Relaxed structures: Ia-3 Ho2O3(110) on R-3m RbDyO2(10-14)

2 cells of Ho2O3(110) on 6 of RbDyO2(10-14), with [001] along [1-210]; the film is strained by +2.5% and −1.0% in the plane and −0.5% along its normal. The learned potential PET-MAD placed the film on the substrate, for up to three pairs of terminations. DFT then relaxed up to 6 Å on each side of the interface, with the rest of the substrate held and the rest of the film rigid, and the same atoms of each slab alone.

The interface (48 Dy, 80 Ho, 216 O and 48 Rb atoms), relaxed in r2SCAN+rVV10:
392
Lattice="10.3993 0 0 0 15.2262 0 0 0 51.2" pbc="T T F"
Rb 1.742 4.134 6.754
Rb 5.208 4.134 6.754
Rb 8.674 4.134 6.754
Rb 1.742 11.747 6.754
Rb 5.208 11.747 6.754
Rb 8.674 11.747 6.754
O 3.462 6.509 7.042
O 6.929 6.509 7.042
O 10.395 6.509 7.042
O 3.462 14.122 7.042
O 6.929 14.122 7.042
O 10.395 14.122 7.042
Dy 1.731 0.283 7.303
Dy 5.197 0.283 7.303
Dy 8.664 0.283 7.303
Dy 1.731 7.896 7.303
Dy 5.197 7.896 7.303
Dy 8.664 7.896 7.303
O 3.464 1.851 7.41
O 6.93 1.851 7.41
O 10.397 1.851 7.41
O 3.464 9.465 7.41
O 6.93 9.465 7.41
O 10.397 9.465 7.41
O 1.732 0.466 9.479
O 5.198 0.466 9.479
O 8.665 0.466 9.479
O 1.732 8.079 9.479
O 5.198 8.079 9.479
O 8.665 8.079 9.479
Dy 3.465 2.004 9.686
Dy 6.932 2.004 9.686
Dy 10.398 2.004 9.686
Rb 0.003 5.701 9.691
Rb 3.469 5.701 9.691
Rb 6.936 5.701 9.691
Dy 3.465 9.617 9.686
Dy 6.932 9.617 9.686
Dy 10.398 9.617 9.686
Rb 0.003 13.315 9.691
Rb 3.469 13.315 9.691
Rb 6.936 13.315 9.691
O 1.732 3.46 9.971
O 5.198 3.46 9.971
O 8.665 3.46 9.971
O 1.732 11.073 9.971
O 5.198 11.073 9.971
O 8.665 11.073 9.971
O 0 2.028 12.024
O 3.466 2.028 12.024
O 6.933 2.028 12.024
O 0 9.642 12.024
O 3.466 9.642 12.024
O 6.933 9.642 12.024
Dy 1.733 3.528 12.274
Dy 5.2 3.528 12.274
Dy 8.666 3.528 12.274
Rb 1.733 7.334 12.274
Rb 5.2 7.334 12.274
Rb 8.666 7.334 12.274
Dy 1.733 11.141 12.274
Dy 5.2 11.141 12.274
Dy 8.666 11.141 12.274
Rb 1.733 14.948 12.274
Rb 5.2 14.948 12.274
Rb 8.666 14.948 12.274
O 0 5.027 12.523
O 3.466 5.027 12.523
O 6.933 5.027 12.523
O 0 12.64 12.523
O 3.466 12.64 12.523
O 6.933 12.64 12.523
O 1.733 3.607 14.578
O 5.2 3.607 14.578
O 8.666 3.607 14.578
O 1.733 11.22 14.578
O 5.2 11.22 14.578
O 8.666 11.22 14.578
Rb 0 1.3 14.827
Rb 3.466 1.3 14.827
Rb 6.933 1.3 14.827
Dy 0 5.106 14.827
Dy 3.466 5.106 14.827
Dy 6.933 5.106 14.827
Rb 0 8.913 14.827
Rb 3.466 8.913 14.827
Rb 6.933 8.913 14.827
Dy 0 12.719 14.827
Dy 3.466 12.719 14.827
Dy 6.933 12.719 14.827
O 1.733 6.606 15.077
O 5.2 6.606 15.077
O 8.666 6.606 15.077
O 1.733 14.219 15.077
O 5.2 14.219 15.077
O 8.666 14.219 15.077
O 0 5.185 17.131
O 3.466 5.185 17.131
O 6.933 5.185 17.131
O 0 12.798 17.131
O 3.466 12.798 17.131
O 6.933 12.798 17.131
Rb 1.733 2.878 17.381
Rb 5.2 2.878 17.381
Rb 8.666 2.878 17.381
Dy 1.733 6.685 17.381
Dy 5.2 6.685 17.381
Dy 8.666 6.685 17.381
Rb 1.733 10.491 17.381
Rb 5.2 10.491 17.381
Rb 8.666 10.491 17.381
Dy 1.733 14.298 17.381
Dy 5.2 14.298 17.381
Dy 8.666 14.298 17.381
O 0 0.571 17.63
O 3.466 0.571 17.63
O 6.933 0.571 17.63
O 0 8.184 17.63
O 3.466 8.184 17.63
O 6.933 8.184 17.63
O 1.733 6.763 19.685
O 5.2 6.763 19.685
O 8.666 6.763 19.685
O 1.733 14.377 19.685
O 5.2 14.377 19.685
O 8.666 14.377 19.685
Dy 0 0.65 19.934
Dy 3.466 0.65 19.934
Dy 6.933 0.65 19.934
Rb 0 4.456 19.934
Rb 3.466 4.456 19.934
Rb 6.933 4.456 19.934
Dy 0 8.263 19.934
Dy 3.466 8.263 19.934
Dy 6.933 8.263 19.934
Rb 0 12.069 19.934
Rb 3.466 12.069 19.934
Rb 6.933 12.069 19.934
O 1.733 2.149 20.184
O 5.2 2.149 20.184
O 8.666 2.149 20.184
O 1.733 9.762 20.184
O 5.2 9.762 20.184
O 8.666 9.762 20.184
O 0.065 0.728 22.227
O 6.982 0.724 22.216
O 10.341 8.336 22.245
O 3.417 8.358 22.18
O 6.898 8.352 22.21
O 3.496 0.723 22.252
Rb 5.239 5.989 22.365
Dy 5.126 9.847 22.429
Rb 5.159 13.672 22.42
Dy 1.794 2.197 22.522
Dy 5.26 2.216 22.458
Dy 8.749 2.221 22.506
Rb 1.705 6.015 22.509
Dy 1.655 9.824 22.528
Dy 8.612 9.81 22.505
Rb 8.703 13.646 22.519
Rb 8.674 6.047 22.589
Rb 1.759 13.672 22.643
O 3.49 3.699 22.7
O 7.038 3.693 22.666
O 3.345 11.301 22.716
O 6.901 11.323 22.705
O 0.115 3.712 22.89
O 10.302 11.289 22.888
O 5.31 2.302 24.703
O 5.104 9.917 24.668
O 8.804 2.311 24.773
Rb 3.514 7.583 24.757
Rb 7.03 0.063 24.919
Rb 6.667 7.624 24.928
O 1.639 9.857 24.925
Dy 6.662 11.502 24.908
Dy 7.016 3.754 24.979
Dy 3.712 3.912 24.965
O 5.412 5.253 24.965
Dy 3.403 11.346 25.025
O 5.005 12.887 24.998
O 1.917 2.296 25.112
O 8.456 9.85 25.059
Rb 0.121 -0.001 25.183
Dy 0.074 3.832 25.189
Rb 10.362 7.624 25.216
Dy 10.252 11.418 25.211
O 1.889 5.315 25.311
O 8.42 12.875 25.271
Rb 3.835 0.075 25.363
O 8.739 5.324 25.461
O 1.66 12.798 25.503
O 7.361 3.532 27.204
O 3.644 3.786 27.234
O 3.698 7.389 27.286
Ho 7.951 9.691 27.309
O 3.33 11.152 27.346
O 9.545 11.313 27.335
O 9.063 15.086 27.3
Ho 2.19 2.147 27.366
Ho 7.896 13.268 27.445
O 0.682 3.67 27.523
Ho 7.821 5.636 27.524
Ho 2.327 5.7 27.482
O 6.572 11.309 27.495
O 1.622 0.023 27.608
O 6.96 7.684 27.599
Ho 2.41 13.177 27.577
O 0.975 7.439 27.708
Ho 2.496 9.141 27.74
O 6.362 14.946 27.701
Ho 7.694 1.496 27.821
Ho 5.146 7.258 28.932
O 3.53 1.72 29.123
Ho 4.819 3.695 29.15
O 9.253 5.77 29.15
Ho 4.859 11.303 29.096
O 4.044 13.402 29.088
Ho 10.35 14.897 29.064
O 6.368 5.348 29.227
O 8.836 9.357 29.234
O 1.201 12.919 29.302
O 9.205 1.64 29.445
Ho 9.986 3.702 29.425
O 3.544 5.623 29.412
O 4.04 9.214 29.375
Ho 10.085 11.293 29.419
Ho 5.141 0.124 29.488
O 6.328 2.047 29.488
O 1.217 9.702 29.461
O 8.824 13.247 29.458
Ho 10.358 7.767 29.584
O 1.212 3.6 30.785
O 6.392 11.213 30.757
O 1.109 0.075 30.936
Ho 7.702 5.875 30.924
O 6.242 7.674 30.912
Ho 2.608 13.457 30.947
O 1.581 7.345 31.075
O 6.763 14.951 31.066
Ho 2.612 1.782 31.159
Ho 7.707 1.785 31.19
Ho 2.609 9.405 31.151
Ho 7.715 9.399 31.156
O 3.583 11.451 31.196
O 4.042 3.543 31.336
O 8.722 3.852 31.281
Ho 2.589 5.346 31.365
O 9.159 11.134 31.442
Ho 7.728 12.945 31.373
O 9.069 7.569 31.477
O 3.917 15.195 31.451
O 6.253 2.022 32.843
Ho 10.356 3.443 32.766
O 6.729 5.516 32.845
O 1.053 9.635 32.843
Ho 5.156 11.056 32.766
O 1.529 13.13 32.845
O 9.103 1.47 32.932
O 3.904 9.083 32.932
Ho 0.308 7.504 32.998
Ho 5.482 7.502 32.996
Ho 0.282 15.115 32.996
Ho 5.508 15.117 32.998
O 1.527 1.865 33.148
O 3.903 5.917 33.062
O 6.727 9.478 33.148
O 9.102 13.53 33.062
Ho 5.161 3.945 33.228
O 1.052 5.362 33.151
Ho 10.36 11.558 33.228
O 6.251 12.976 33.151
O 9.105 7.404 34.532
O 3.905 15.017 34.532
Ho 7.744 2.036 34.618
O 9.212 3.851 34.62
Ho 2.544 9.65 34.618
O 4.012 11.464 34.62
O 3.547 3.546 34.754
Ho 2.556 5.596 34.845
Ho 7.758 5.594 34.844
O 8.746 11.159 34.754
Ho 2.558 13.207 34.844
Ho 7.756 13.209 34.845
O 6.766 0.03 34.937
O 1.566 7.644 34.937
Ho 2.571 1.539 35.071
O 6.302 7.337 35.068
Ho 7.771 9.152 35.071
O 1.102 14.95 35.068
O 6.409 3.784 35.157
O 1.209 11.397 35.157
O 8.787 1.712 36.541
O 4.062 5.827 36.537
Ho 10.352 7.245 36.461
O 3.587 9.325 36.541
O 9.262 13.44 36.537
Ho 5.152 14.858 36.461
O 1.212 5.271 36.629
O 6.412 12.884 36.629
Ho 4.807 3.688 36.691
Ho 10.033 3.688 36.693
Ho 4.833 11.301 36.693
Ho 10.007 11.301 36.691
O 4.06 1.554 36.846
O 1.211 2.106 36.757
O 8.784 5.671 36.845
O 9.26 9.168 36.846
O 6.411 9.719 36.757
O 3.585 13.284 36.845
Ho 10.359 0.135 36.922
Ho 5.159 7.748 36.922
O 6.41 3.597 38.227
O 1.21 11.211 38.227
O 6.299 0.046 38.313
Ho 2.576 5.845 38.311
O 1.099 7.659 38.313
Ho 7.776 13.458 38.311
O 6.765 7.353 38.449
O 1.566 14.966 38.449
Ho 2.557 1.789 38.54
Ho 7.758 1.788 38.54
Ho 2.558 9.402 38.54
Ho 7.757 9.402 38.54
O 3.548 3.839 38.631
O 8.747 11.452 38.631
O 9.214 3.532 38.765
Ho 7.738 5.345 38.768
O 4.014 11.145 38.765
Ho 2.539 12.958 38.768
O 3.904 7.593 38.853
O 9.104 15.206 38.853
O 1.038 2.025 40.248
Ho 5.174 3.44 40.187
O 6.238 9.638 40.248
Ho 10.374 11.053 40.187
O 3.902 1.464 40.344
O 1.525 5.508 40.267
O 9.101 9.077 40.344
O 6.725 13.121 40.267
Ho 0.288 7.505 40.394
Ho 5.497 7.48 40.412
Ho 0.297 15.093 40.412
Ho 5.488 15.118 40.394
O 9.105 5.911 40.473
O 3.906 13.524 40.473
O 6.773 1.867 40.591
Ho 10.343 3.959 40.614
O 6.265 5.365 40.556
O 1.573 9.48 40.591
Ho 5.143 11.573 40.614
O 1.065 12.978 40.556
O 3.979 3.839 42.019
O 3.888 7.354 41.998
O 9.178 11.453 42.019
O 9.087 14.967 41.998
Ho 2.51 2.012 42.056
Ho 7.71 9.625 42.056
O 8.752 3.57 42.233
O 3.553 11.183 42.233
Ho 2.515 5.587 42.34
Ho 7.714 13.2 42.34
O 1.534 0.031 42.351
Ho 7.753 5.644 42.372
O 6.734 7.644 42.351
Ho 2.553 13.257 42.372
O 1.041 7.364 42.507
O 6.24 14.977 42.507
Ho 7.764 1.554 42.623
O 1.174 3.763 42.633
Ho 2.564 9.167 42.623
O 6.374 11.376 42.633
O 6.275 5.263 43.882
Ho 5.064 7.153 43.855
O 1.076 12.876 43.882
Ho 10.264 14.766 43.855
O 3.553 1.712 43.969
Ho 4.793 3.715 44.038
Ho 9.969 3.687 44.008
O 9.374 5.81 44.04
O 8.752 9.325 43.969
Ho 4.769 11.3 44.008
Ho 9.993 11.328 44.038
O 4.174 13.423 44.04
Ho 5.034 0.246 44.222
O 9.503 1.591 44.212
O 6.312 2.035 44.176
Ho 10.233 7.859 44.222
O 4.303 9.204 44.212
O 1.112 9.648 44.176
O 3.529 5.587 44.284
O 8.729 13.2 44.284

The strained slab of Ia-3 Ho2O3(110) alone (80 Ho and 120 O atoms), relaxed in r2SCAN+rVV10:
200
Lattice="10.3993 0 0 0 15.2262 0 0 0 30.24" pbc="T T F"
O 3.884 7.375 6.623
O 9.084 14.988 6.623
O 4.006 3.809 6.686
O 9.205 11.422 6.686
Ho 2.578 2.174 6.825
Ho 7.778 9.787 6.825
O 8.438 3.555 6.896
O 3.238 11.168 6.896
O 1.807 0.064 6.954
Ho 2.629 5.639 6.997
Ho 7.84 5.613 7.041
O 7.007 7.677 6.955
Ho 2.64 13.226 7.041
Ho 7.829 13.252 6.997
Ho 7.829 1.454 7.173
O 1.177 7.31 7.191
Ho 2.629 9.067 7.173
O 6.377 14.924 7.191
O 1.269 3.742 7.25
O 6.468 11.355 7.25
Ho 5.247 7.297 8.333
Ho 0.047 14.91 8.333
O 3.61 1.769 8.608
Ho 9.993 3.673 8.64
O 6.461 5.331 8.61
O 9.269 5.828 8.565
O 8.809 9.382 8.608
Ho 4.793 11.286 8.64
O 1.262 12.944 8.61
O 4.07 13.441 8.565
Ho 4.887 3.704 8.697
Ho 10.087 11.317 8.697
O 9.261 1.541 8.839
O 6.42 2.087 8.831
O 4.061 9.154 8.839
O 1.22 9.7 8.831
Ho 5.21 0.16 8.943
O 3.65 5.681 8.878
Ho 0.01 7.773 8.943
O 8.85 13.294 8.878
O 1.117 0.058 10.328
O 1.203 3.601 10.252
O 6.316 7.671 10.328
O 6.403 11.214 10.252
Ho 7.789 5.882 10.373
Ho 2.589 13.495 10.373
O 1.584 7.351 10.491
O 6.784 14.965 10.491
Ho 2.565 1.809 10.589
Ho 7.776 1.793 10.579
O 8.756 3.844 10.643
Ho 2.577 9.406 10.579
Ho 7.765 9.422 10.589
O 3.557 11.457 10.643
O 4.033 3.553 10.788
Ho 2.558 5.34 10.793
O 9.232 11.166 10.788
Ho 7.758 12.953 10.793
O 9.116 7.593 10.881
O 3.916 15.207 10.881
Ho 10.368 3.449 12.181
Ho 5.168 11.062 12.181
O 9.115 1.476 12.347
O 6.265 2.028 12.258
O 6.74 5.523 12.26
O 3.915 9.089 12.347
O 1.065 9.642 12.258
O 1.541 13.136 12.26
Ho 0.32 7.511 12.413
Ho 5.494 7.509 12.412
Ho 0.294 15.122 12.412
Ho 5.52 15.124 12.413
O 3.914 5.924 12.477
O 9.114 13.537 12.477
O 1.539 1.871 12.564
Ho 5.173 3.951 12.643
O 1.063 5.369 12.567
O 6.738 9.484 12.564
Ho 10.372 11.564 12.643
O 6.263 12.982 12.567
O 9.117 7.41 13.947
O 3.917 15.024 13.947
Ho 7.756 2.043 14.034
O 9.223 3.857 14.035
Ho 2.556 9.656 14.034
O 4.024 11.471 14.035
O 3.558 3.552 14.169
O 8.758 11.165 14.169
Ho 2.568 5.602 14.26
Ho 7.769 5.601 14.26
Ho 2.57 13.214 14.26
Ho 7.768 13.215 14.26
O 6.778 0.037 14.353
O 1.578 7.65 14.353
Ho 2.583 1.545 14.486
O 6.314 7.343 14.484
Ho 7.782 9.158 14.486
O 1.114 14.956 14.484
O 6.421 3.79 14.572
O 1.221 11.404 14.572
Ho 10.364 7.252 15.877
Ho 5.164 14.865 15.877
O 8.799 1.718 15.957
O 1.224 5.277 16.044
O 4.074 5.833 15.952
O 3.599 9.331 15.957
O 6.423 12.89 16.044
O 9.274 13.447 15.952
Ho 4.819 3.694 16.107
Ho 10.044 3.695 16.108
Ho 4.845 11.308 16.108
Ho 10.018 11.307 16.107
O 1.223 2.112 16.172
O 6.423 9.725 16.172
Ho 10.37 0.142 16.337
O 4.072 1.561 16.262
O 8.796 5.677 16.26
Ho 5.171 7.755 16.337
O 9.272 9.174 16.262
O 3.596 13.29 16.26
O 6.421 3.604 17.642
O 1.222 11.217 17.642
O 6.311 0.052 17.728
Ho 2.588 5.851 17.726
O 1.111 7.665 17.728
Ho 7.787 13.464 17.726
O 6.777 7.359 17.865
O 1.577 14.972 17.865
Ho 2.569 1.796 17.955
Ho 7.77 1.795 17.955
O 3.559 3.845 18.046
Ho 2.57 9.408 17.955
Ho 7.769 9.409 17.955
O 8.759 11.458 18.046
O 9.226 3.538 18.18
Ho 7.75 5.352 18.183
O 4.026 11.151 18.18
Ho 2.55 12.965 18.183
O 3.916 7.6 18.268
O 9.116 15.213 18.268
Ho 5.186 3.446 19.603
Ho 10.386 11.06 19.603
O 1.05 2.031 19.663
O 1.537 5.514 19.682
O 6.249 9.645 19.663
O 6.737 13.127 19.682
O 3.914 1.47 19.759
Ho 0.3 7.511 19.81
Ho 5.508 7.487 19.827
O 9.113 9.084 19.759
Ho 0.309 15.1 19.827
Ho 5.499 15.124 19.81
O 9.117 5.918 19.889
O 3.918 13.531 19.889
O 6.785 1.873 20.006
Ho 10.355 3.966 20.029
O 6.277 5.372 19.971
O 1.585 9.487 20.006
Ho 5.155 11.579 20.029
O 1.077 12.985 19.971
O 3.99 3.846 21.434
O 3.899 7.36 21.414
O 9.19 11.459 21.434
O 9.099 14.973 21.414
Ho 2.522 2.018 21.472
Ho 7.721 9.632 21.472
O 8.764 3.576 21.649
O 3.564 11.189 21.649
O 1.546 0.038 21.766
Ho 2.526 5.593 21.755
Ho 7.764 5.651 21.787
O 6.746 7.651 21.766
Ho 7.726 13.207 21.755
Ho 2.565 13.264 21.787
O 1.052 7.37 21.922
O 6.252 14.983 21.922
Ho 7.775 1.56 22.039
O 1.186 3.769 22.048
Ho 2.576 9.174 22.039
O 6.386 11.382 22.048
O 6.287 5.269 23.297
Ho 5.076 7.16 23.27
O 1.087 12.883 23.297
Ho 10.276 14.773 23.27
O 3.564 1.718 23.384
Ho 9.98 3.693 23.423
O 8.764 9.331 23.384
Ho 4.781 11.306 23.423
Ho 4.805 3.722 23.453
O 9.385 5.816 23.455
Ho 10.005 11.335 23.453
O 4.186 13.429 23.455
Ho 5.045 0.252 23.637
O 9.514 1.597 23.627
O 6.324 2.041 23.591
Ho 10.245 7.865 23.637
O 4.315 9.21 23.627
O 1.124 9.654 23.591
O 3.541 5.593 23.7
O 8.741 13.207 23.7
